Relaxed structures from a DFT study of randomly placed Mo atoms on Ta sites in Ta2N (P-3m1); 12.1 per 100 lattice sites, or 18% of the Ta sites

They can include metastable forms, forms that only their symmetry keeps from distorting, and reference structures, such as a clean host or a free molecule. Many lattices were held, and may come from another functional. Learned potentials proposed many of the starting structures, and made any amorphous part.

A periodic cell (24 Mo, 66 N and 108 Ta atoms), relaxed in PBEsol with the lattice free:
198
Lattice="6.5008 -5.4901 11.0868 8.9871 10.5961 0.2724 -6.2493 7.1205 9.2772" pbc="T T T"
Ta -0.089 1.796 1.271
Ta 2.829 1.852 1.531
Ta 4.359 4.508 1.521
Ta 5.861 7.164 1.535
Ta 7.362 9.77 1.538
Ta 0.597 3.153 3.671
Ta 2.111 5.786 3.659
Ta 3.667 8.406 3.653
Ta 5.14 11.023 3.672
Mo 1.993 0.58 3.839
Ta 3.503 3.236 3.904
Ta 5.025 5.891 3.929
Mo 6.557 8.501 3.873
Ta 8.109 11.076 3.945
Ta 7.922 6 4.144
Mo 9.448 8.559 4.133
Ta 6.427 3.338 4.159
N -1.01 2.287 4.893
N 0.52 4.959 4.891
N 2.082 7.582 4.911
N 3.582 10.197 4.922
N 5.084 12.836 4.924
N 1.94 2.378 5.143
N 3.436 5.047 5.181
N 4.964 7.681 5.183
N 6.505 10.269 5.184
N 3.302 -0.164 5.421
N 4.835 2.491 5.416
N 6.366 5.144 5.428
N 7.856 7.764 5.408
N 9.398 10.326 5.436
N 9.275 5.199 5.666
N 10.764 7.82 5.66
Ta -1.057 4.092 6.149
Ta 0.511 6.748 6.15
Ta 2.036 9.354 6.14
Mo 3.516 11.973 6.194
Mo 5.025 14.605 6.219
Ta 0.344 1.54 6.38
Ta 1.872 4.188 6.421
Mo 4.901 9.453 6.436
Ta 6.372 12.036 6.405
Mo 3.387 6.843 6.482
Ta 1.737 -1.003 6.664
Ta 3.263 1.61 6.674
Ta 4.768 4.3 6.677
Ta 6.27 6.942 6.677
Mo 7.789 9.526 6.743
Ta 6.161 1.726 6.911
Ta 7.711 4.361 6.908
Ta 9.188 6.979 6.918
Mo 4.624 -0.913 6.993
Mo 10.546 4.426 7.25
Ta 12.078 7.025 7.197
Ta -3.283 5.395 8.272
Ta -1.744 8.032 8.286
Ta -0.239 10.657 8.278
Ta 1.26 13.302 8.273
Ta -1.904 2.841 8.53
Ta -0.381 5.484 8.523
Ta 1.163 8.125 8.526
Ta 2.705 10.756 8.519
Ta 4.206 13.356 8.52
Mo 5.589 10.82 8.749
Ta 0.993 2.921 8.79
Ta 2.547 5.578 8.793
Ta 4.071 8.218 8.804
Ta 2.374 0.369 9.046
Ta 3.894 3.041 9.061
Ta 5.46 5.659 9.065
Ta 6.96 8.285 9.109
Ta 8.436 10.876 9.061
Ta 3.79 -2.162 9.305
Ta 5.302 0.463 9.298
Ta 6.835 3.096 9.305
Ta 8.389 5.684 9.323
Ta 9.875 8.31 9.333
Mo 9.745 3.164 9.53
Mo 11.271 5.779 9.512
N -3.351 7.193 9.542
N -1.82 9.823 9.547
N 1.185 15.103 9.54
Ta 6.692 -2.1 9.575
Ta 8.189 0.549 9.593
N -0.303 12.466 9.557
N -1.96 4.627 9.801
Ta 14.113 5.875 9.845
N -0.415 7.273 9.799
N 1.133 9.904 9.797
N 2.632 12.531 9.793
N 4.115 15.156 9.778
N 5.493 12.598 10.044
N -0.603 2.077 10.055
N 0.972 4.715 10.069
N 2.478 7.377 10.058
N 4.011 9.985 10.083
N 2.32 2.186 10.322
N 3.861 4.826 10.348
N 6.853 10.065 10.33
N 5.369 7.459 10.354
N 3.73 -0.372 10.565
N 5.257 2.251 10.565
N 6.792 4.861 10.597
N 8.29 7.482 10.589
N 9.774 10.127 10.575
N 5.094 -2.918 10.834
N 8.133 2.343 10.829
N 9.701 4.92 10.833
Ta -4.955 6.358 10.788
N 11.217 7.564 10.822
N 6.609 -0.281 10.85
Ta -0.459 9.067 11.045
Ta 1.077 11.683 11.036
Ta 2.539 14.327 11.036
N 8.014 -2.851 11.11
N 9.521 -0.201 11.108
N 11.007 2.429 11.113
N 12.527 5.054 11.111
Ta -1.998 6.422 11.06
Ta -0.605 3.878 11.318
Ta 0.911 6.494 11.31
Mo 3.926 11.743 11.336
Ta 5.433 14.393 11.311
N 15.458 5.115 11.353
Mo 2.432 9.172 11.354
Ta 0.733 1.339 11.55
Mo 2.272 3.974 11.646
Ta 3.781 6.628 11.563
Mo 5.273 9.25 11.64
Ta 6.777 11.848 11.577
Ta 3.66 1.436 11.785
Ta 5.2 4.025 11.806
Ta 6.706 6.664 11.815
Ta 8.198 9.285 11.843
Ta 5.058 -1.112 12.107
Mo 6.555 1.526 12.148
Mo 8.115 4.119 12.127
Ta 9.653 6.701 12.051
Ta 11.141 9.389 12.089
Ta 9.419 1.61 12.338
Ta 7.93 -1.044 12.36
Mo 10.965 4.21 12.417
Ta 12.521 6.82 12.389
Ta -2.914 5.194 13.434
Ta -1.381 7.814 13.442
Ta 0.027 5.264 13.726
Ta 1.591 7.89 13.696
Ta 3.107 10.52 13.677
Ta 4.593 13.154 13.693
Ta 2.965 5.321 13.94
Ta 1.462 2.671 13.967
Ta 4.523 7.938 13.989
Ta 6.011 10.553 14.017
Ta 7.498 13.2 13.971
Mo 2.847 0.132 14.137
Ta 4.38 2.732 14.214
Ta 5.878 5.396 14.209
Mo 7.407 8.02 14.16
Ta 8.921 10.647 14.228
Mo 5.723 0.195 14.429
Ta 8.749 5.488 14.442
Ta 4.171 -2.376 14.51
Ta 7.231 2.838 14.469
Ta 10.262 8.107 14.461
N 1.521 9.682 14.937
N -1.583 4.42 14.951
N -0.037 7.06 14.954
N -0.139 1.849 15.226
N 1.384 4.478 15.202
N 2.91 7.118 15.226
N 4.409 9.753 15.234
N 5.902 12.371 15.239
N 2.788 1.917 15.444
N 4.311 4.538 15.469
N 5.835 7.18 15.482
N 7.358 9.803 15.487
N 4.117 -0.605 15.71
N 5.678 2.001 15.744
N 7.204 4.628 15.742
N 8.719 7.259 15.717
N 10.27 9.876 15.719
Ta -0.239 3.669 16.445
Ta 1.289 6.288 16.447
Ta 2.832 8.932 16.473
Ta 1.213 1.058 16.694
Ta 2.733 3.722 16.716
Ta 4.244 6.329 16.728
Ta 5.75 8.994 16.729
Ta 7.238 11.618 16.746
Ta 4.104 1.162 16.956
Ta 7.17 6.416 16.979
Ta 8.701 9.029 16.982
Mo 5.603 3.81 17.051
Ta 1.813 2.478 19.1
Ta 3.349 5.114 19.121
Ta 4.852 7.76 19.126
Ta 6.323 10.392 19.156
Ta 9.272 10.44 19.36

A periodic cell (24 Mo, 66 N and 108 Ta atoms), relaxed in PBEsol with the lattice free:
198
Lattice="10.7359 7.9699 0.0076 -4.5787 7.9566 9.5772 7.6735 -7.9594 9.5801" pbc="T T T"
Mo 4.655 4.403 1.18
Mo 7.594 4.398 1.216
Ta 9.241 7.048 1.202
Ta 3.083 1.773 1.269
Ta 3.02 -1.701 3.526
Ta 4.622 0.899 3.549
Ta 3.084 3.562 3.535
Ta 4.581 6.153 3.543
Ta 7.658 6.215 3.545
Ta 10.757 6.213 3.548
Mo 1.505 0.888 3.63
Mo 7.697 0.888 3.607
Ta 0.024 3.524 3.597
Ta 6.176 3.539 3.558
Ta 9.212 3.535 3.582
Ta 9.203 8.876 3.587
N 4.551 -2.628 4.769
N 3.13 0.007 4.788
N 6.099 -0.014 4.797
N 9.206 -0.005 4.824
N 4.576 2.639 4.795
N 1.594 2.711 4.773
N 7.691 2.702 4.807
N 10.723 2.667 4.786
N -0.015 5.267 4.818
N 3.096 5.278 4.805
N 6.143 5.335 4.799
N 9.203 5.344 4.764
N 12.284 5.335 4.769
N 4.6 7.907 4.778
N 10.662 7.928 4.791
N 7.682 7.964 4.803
N 9.165 10.648 4.802
Mo 0.038 1.735 5.936
Ta 6.116 -3.533 5.994
Ta 4.575 -0.897 6.045
Ta 7.655 -0.862 6.008
Ta 3 1.733 6.023
Ta 6.159 1.775 5.978
Ta 9.22 1.79 5.986
Ta 12.239 1.807 6.008
Ta 1.547 4.435 6.031
Ta 4.637 4.407 6.027
Ta 7.702 4.467 6.034
Mo 10.751 4.513 6.014
Ta 13.75 4.468 6.019
Ta 0.016 7.064 6.006
Ta 3.082 7.074 6.001
Ta 6.132 7.122 6.05
Ta 9.203 7.068 6.041
Mo 12.235 7.125 5.986
Mo 4.585 9.734 5.98
Ta 7.642 9.738 6.027
Ta -1.545 4.398 6.052
Ta 6.212 -1.787 8.33
Ta 13.803 0.848 8.35
Ta 4.632 0.883 8.347
Ta 16.879 0.899 8.335
Ta 6.152 3.534 8.333
Ta 9.226 3.575 8.35
Ta 10.758 6.231 8.316
Ta 0.026 8.831 8.319
Ta 3.105 8.839 8.301
Ta 9.245 8.877 8.308
Mo 7.734 -4.418 8.408
Ta 3.078 -1.761 8.393
Mo 9.187 -1.797 8.353
Ta 12.23 -1.801 8.363
Mo 1.577 0.803 8.365
Ta 7.707 0.869 8.368
Ta 10.732 0.866 8.363
Ta 0.039 3.528 8.359
Ta 3.06 3.526 8.376
Ta 12.299 3.528 8.357
Ta 15.366 3.55 8.39
Mo -1.579 6.202 8.389
Ta 1.535 6.151 8.382
Ta 4.675 6.22 8.359
Mo 7.665 6.226 8.441
Mo 6.169 8.81 8.431
Ta 4.629 11.482 8.373
Ta 7.67 11.488 8.359
Mo 6.261 14.18 8.401
N 13.842 -2.605 9.535
N 12.25 5.312 9.548
N 7.654 -7.894 9.578
N 6.142 -5.351 9.585
N 9.217 -5.352 9.622
N 4.659 -2.629 9.562
N 7.658 -2.647 9.61
N 10.75 -2.617 9.603
N 3.161 -0.009 9.596
N 6.154 -0.026 9.587
N 9.227 0.017 9.597
N 12.269 -0.024 9.593
N 15.356 -0.017 9.576
N 1.551 2.634 9.572
N 13.825 2.627 9.575
N 4.614 2.663 9.588
N 7.701 2.682 9.572
N 10.757 2.669 9.58
N 0.001 5.28 9.565
N 3.13 5.329 9.559
N 6.102 5.255 9.581
N 9.28 5.315 9.584
N -1.482 8.025 9.575
N 1.558 7.959 9.568
N 4.549 7.956 9.587
N 7.776 8.015 9.572
N 10.694 7.959 9.577
N 0.042 10.528 9.59
N 3.106 10.567 9.569
N 9.213 10.609 9.593
N 6.144 10.658 9.613
N 4.624 13.242 9.58
N 7.694 13.197 9.612
Mo -3.04 7.059 10.732
Mo 6.173 7.083 10.707
Ta 6.135 -3.571 10.802
Ta 9.237 -3.534 10.758
Ta 4.629 -0.924 10.832
Ta 7.716 -0.885 10.826
Ta 10.742 -0.896 10.83
Ta 13.82 -0.926 10.801
Ta 3.058 1.739 10.782
Ta 6.165 1.783 10.793
Ta 9.228 1.81 10.816
Ta 12.304 1.782 10.803
Ta 15.322 1.754 10.817
Ta -1.48 4.418 10.805
Mo 1.584 4.433 10.814
Ta 4.594 4.423 10.828
Ta 10.818 4.445 10.825
Ta 7.678 4.478 10.769
Mo 13.809 4.451 10.76
Ta -0.016 7.042 10.77
Ta 3.069 7.054 10.826
Ta 9.227 7.067 10.815
Mo 12.301 7.068 10.767
Ta 1.596 9.724 10.816
Ta 4.649 9.689 10.815
Ta 7.662 9.725 10.812
Ta 10.789 9.706 10.78
Ta 6.133 12.432 10.83
Ta 7.682 -6.211 10.856
Ta 4.642 0.908 13.141
Ta 0.01 3.548 13.144
Ta 12.283 3.507 13.136
Ta 9.184 3.557 13.132
Ta 15.328 3.598 13.12
Ta 1.551 6.204 13.147
Ta 7.653 6.24 13.126
Ta 4.64 6.253 13.127
Mo 6.13 8.789 13.141
Ta 9.168 8.867 13.12
Ta 7.653 11.49 13.148
Ta 6.175 -1.767 13.169
Mo 9.209 -1.783 13.17
Ta 1.544 0.854 13.151
Ta 7.698 0.866 13.16
Ta 10.74 0.871 13.173
Ta 13.794 0.896 13.184
Ta 3.066 3.551 13.155
Ta 6.143 3.56 13.166
Ta 10.755 6.214 13.155
Ta 13.79 6.211 13.162
N 10.725 2.685 14.349
N 4.606 -2.648 14.396
N 3.122 0.037 14.36
N 6.131 0.008 14.402
N 9.217 0.019 14.393
N 1.539 2.628 14.353
N 4.61 2.671 14.385
N 7.692 2.656 14.373
N 13.843 2.7 14.38
N 3.112 5.331 14.355
N 6.142 5.325 14.382
N 9.209 5.326 14.365
N 12.267 5.266 14.353
N 7.713 7.962 14.397
N 10.706 7.999 14.355
N 9.209 10.642 14.375
Mo 12.277 7.084 15.543
Ta 4.57 -0.895 15.628
Ta 3.069 1.778 15.601
Ta 6.16 1.785 15.609
Ta 9.237 1.8 15.612
Ta 4.605 4.447 15.642
Ta 7.692 4.432 15.611
Ta 10.767 4.428 15.597
Ta 13.776 4.449 15.629
Ta 6.167 7.09 15.612
Ta 9.256 7.091 15.603
Ta 10.747 9.737 15.59
Ta 10.843 6.184 17.904
Ta 4.638 0.878 17.952
Ta 9.204 3.549 17.99
Mo 6.164 3.552 18.021

A periodic cell (24 Mo, 66 N and 108 Ta atoms), relaxed in PBEsol with the lattice free:
198
Lattice="-6.117 5.3089 9.5701 -10.7328 -7.9661 -4.7937 3.0775 -10.626 9.5726" pbc="T T T"
Ta -12.202 -7.097 -1.27
Ta -7.702 -4.397 -1.259
Ta -4.626 -4.449 -1.259
Ta -10.734 -9.718 -1.245
Mo -9.157 -7.082 -1.166
N -9.212 -10.602 -0.018
N -10.75 -7.997 0.013
N -7.62 -8.017 0.02
N -12.235 -5.342 -0.041
N -9.21 -5.251 -0.007
N -6.165 -5.267 -0.013
N -4.587 -2.712 -0.003
Mo -7.657 -11.535 1.165
Ta -9.19 -8.872 1.208
Ta -10.728 -6.184 1.192
Ta -7.666 -6.199 1.171
Mo -4.593 -6.193 1.175
Ta -3.067 -3.563 1.234
Ta -6.12 -3.524 1.236
Mo -4.579 -0.875 1.173
Ta -1.527 -0.865 1.214
Ta -6.107 -8.845 1.277
Ta -9.2 -3.525 1.255
Ta -6.088 -12.426 3.51
Ta -6.091 -7.074 3.546
Ta -10.711 -4.419 3.528
Ta -4.622 -4.418 3.531
Ta -3.104 -1.771 3.548
Ta -7.62 -15.044 3.617
Ta -9.192 -12.404 3.55
Ta -4.553 -9.774 3.576
Ta -10.719 -9.735 3.637
Ta -7.641 -9.744 3.56
Ta -12.276 -7.089 3.574
Ta -9.179 -7.094 3.553
Ta -3.019 -7.087 3.555
Ta -1.516 -4.451 3.588
Ta -13.779 -4.429 3.575
Ta -7.663 -4.418 3.577
Mo -6.134 -1.761 3.591
Ta -9.186 -1.746 3.558
Ta -4.596 0.851 3.554
N -6.094 -15.943 4.754
N -4.63 -13.262 4.794
N -7.634 -13.234 4.758
N -9.148 -10.653 4.782
N -6.146 -10.683 4.796
N -3.075 -10.62 4.823
N -7.641 -7.967 4.773
N -4.566 -7.979 4.778
N -1.529 -7.994 4.769
N -10.72 -7.942 4.78
N -15.326 -5.293 4.787
N -12.216 -5.311 4.778
N -9.237 -5.347 4.802
N -6.12 -5.321 4.795
N -3.104 -5.301 4.759
N 0.085 -5.286 4.769
N -7.689 -2.666 4.79
N -4.559 -2.695 4.798
N -1.529 -2.659 4.778
N -13.784 -2.628 4.781
N -10.75 -2.637 4.762
N -9.158 -0.012 4.794
N -6.134 0.041 4.791
N -3.032 0.005 4.77
Mo -7.701 -16.793 5.981
Mo -6.2 -14.226 6.003
Mo -9.183 -14.141 5.96
Mo -10.722 -11.527 5.982
Ta -4.607 -11.547 6.018
Ta -1.529 -11.491 6.013
Mo -9.21 -8.89 5.984
Ta -6.136 -8.865 5.978
Mo -12.272 -8.848 5.998
Ta -3.028 -8.823 6.017
Ta -0.006 -8.846 5.974
Ta -10.791 -6.272 6.05
Mo -13.775 -6.248 5.998
Ta -7.667 -6.22 5.998
Ta -4.571 -6.203 6.016
Mo -1.517 -6.163 5.974
Ta 1.531 -6.195 6.041
Ta -12.269 -3.559 5.992
Ta -9.221 -3.56 6.009
Ta -3.03 -3.582 6.02
Ta 0.036 -3.556 6.016
Ta -15.327 -3.526 6.002
Ta -6.119 -3.538 5.99
Ta -13.876 -0.878 6.04
Ta -10.714 -0.882 5.998
Ta -7.626 -0.907 6.02
Ta -4.595 -0.894 5.983
Ta -1.547 -0.905 6.042
Ta -6.105 1.791 6.008
Ta -3.033 1.784 5.986
Ta -7.722 -11.564 6.05
Ta -10.665 -15.028 8.334
Ta -7.65 -15.028 8.298
Ta -12.205 -12.393 8.297
Ta -13.762 -9.711 8.31
Ta -10.709 -9.738 8.331
Ta -7.663 -9.715 8.335
Ta -4.601 -9.749 8.314
Ta 1.578 -9.727 8.326
Ta -0.016 -7.084 8.314
Ta -15.249 -7.045 8.308
Ta -13.748 -4.452 8.345
Ta -10.702 -4.456 8.32
Ta -7.675 -4.434 8.314
Ta -1.511 -4.427 8.314
Ta -3.074 -1.783 8.339
Ta -7.635 0.883 8.348
Ta -4.572 0.905 8.331
Ta -6.137 3.54 8.327
Mo -9.183 -12.378 8.422
Ta -6.108 -12.383 8.351
Ta -3.028 -12.388 8.359
Ta -0.006 -12.391 8.374
Ta -1.517 -9.75 8.372
Ta -9.172 -7.104 8.358
Ta -6.112 -7.074 8.398
Ta -3.069 -7.075 8.37
Ta -4.605 -4.438 8.374
Ta -12.241 -1.774 8.375
Ta -9.183 -1.756 8.402
Ta -6.141 -1.767 8.377
Mo -12.236 -7.103 8.45
N -12.262 -10.632 9.518
N 1.513 -7.95 9.539
N -10.764 -13.289 9.565
N -7.602 -13.289 9.561
N -4.581 -13.281 9.576
N -9.178 -10.557 9.567
N -6.115 -10.623 9.584
N -3.085 -10.594 9.562
N 0.057 -10.586 9.561
N -13.832 -8.015 9.574
N -10.647 -8.014 9.589
N -7.665 -7.987 9.602
N -4.581 -8.018 9.574
N -1.509 -7.967 9.582
N -12.221 -5.257 9.586
N -9.192 -5.314 9.596
N -6.16 -5.286 9.582
N -3.012 -5.284 9.569
N -0.003 -5.328 9.556
N -10.722 -2.712 9.561
N -7.649 -2.698 9.574
N -4.597 -2.662 9.598
N -1.548 -2.669 9.577
N -9.193 0.049 9.553
N -6.086 0.018 9.573
N -3.086 -0.036 9.567
N -7.654 2.646 9.585
N -6.108 5.299 9.56
Mo -9.192 -14.159 10.709
Mo -10.728 -11.496 10.735
Ta -7.693 -11.533 10.748
Mo -12.258 -8.857 10.735
Mo -4.568 -6.198 10.74
Ta -4.549 -11.514 10.811
Ta -6.107 -8.862 10.806
Ta -3.045 -8.849 10.794
Ta 0.042 -8.84 10.796
Ta -10.762 -6.236 10.758
Ta -7.651 -6.194 10.805
Ta -1.5 -6.176 10.795
Ta -9.18 -3.522 10.811
Ta -6.138 -3.549 10.815
Ta -3.029 -3.549 10.798
Mo -7.679 -0.88 10.763
Ta -4.585 -0.867 10.802
Ta -6.1 1.759 10.8
Ta -9.203 -8.883 10.9
Ta -12.223 -12.368 13.111
Ta -9.203 -12.363 13.094
Ta -4.59 -9.759 13.129
Mo -10.624 -9.673 13.113
Ta -6.134 -7.078 13.121
Ta -3.042 -7.078 13.128
Mo -7.671 -4.508 13.108
Ta -4.595 -4.437 13.145
Mo -7.682 -9.722 13.193
Mo -9.145 -7.088 13.154
Ta -6.138 -1.763 13.153
N -4.59 -7.974 14.345
N -1.489 -7.956 14.335
N -3.014 -5.288 14.35
N -4.564 -2.64 14.346
N -9.222 -10.685 14.381
N -7.607 -7.942 14.371
N -6.105 -5.334 14.356
Ta -9.2 -8.858 15.487
Ta -6.106 -8.867 15.585
Ta -4.56 -6.198 15.582
Ta -1.49 -6.181 15.594
Ta -3.009 -3.514 15.576
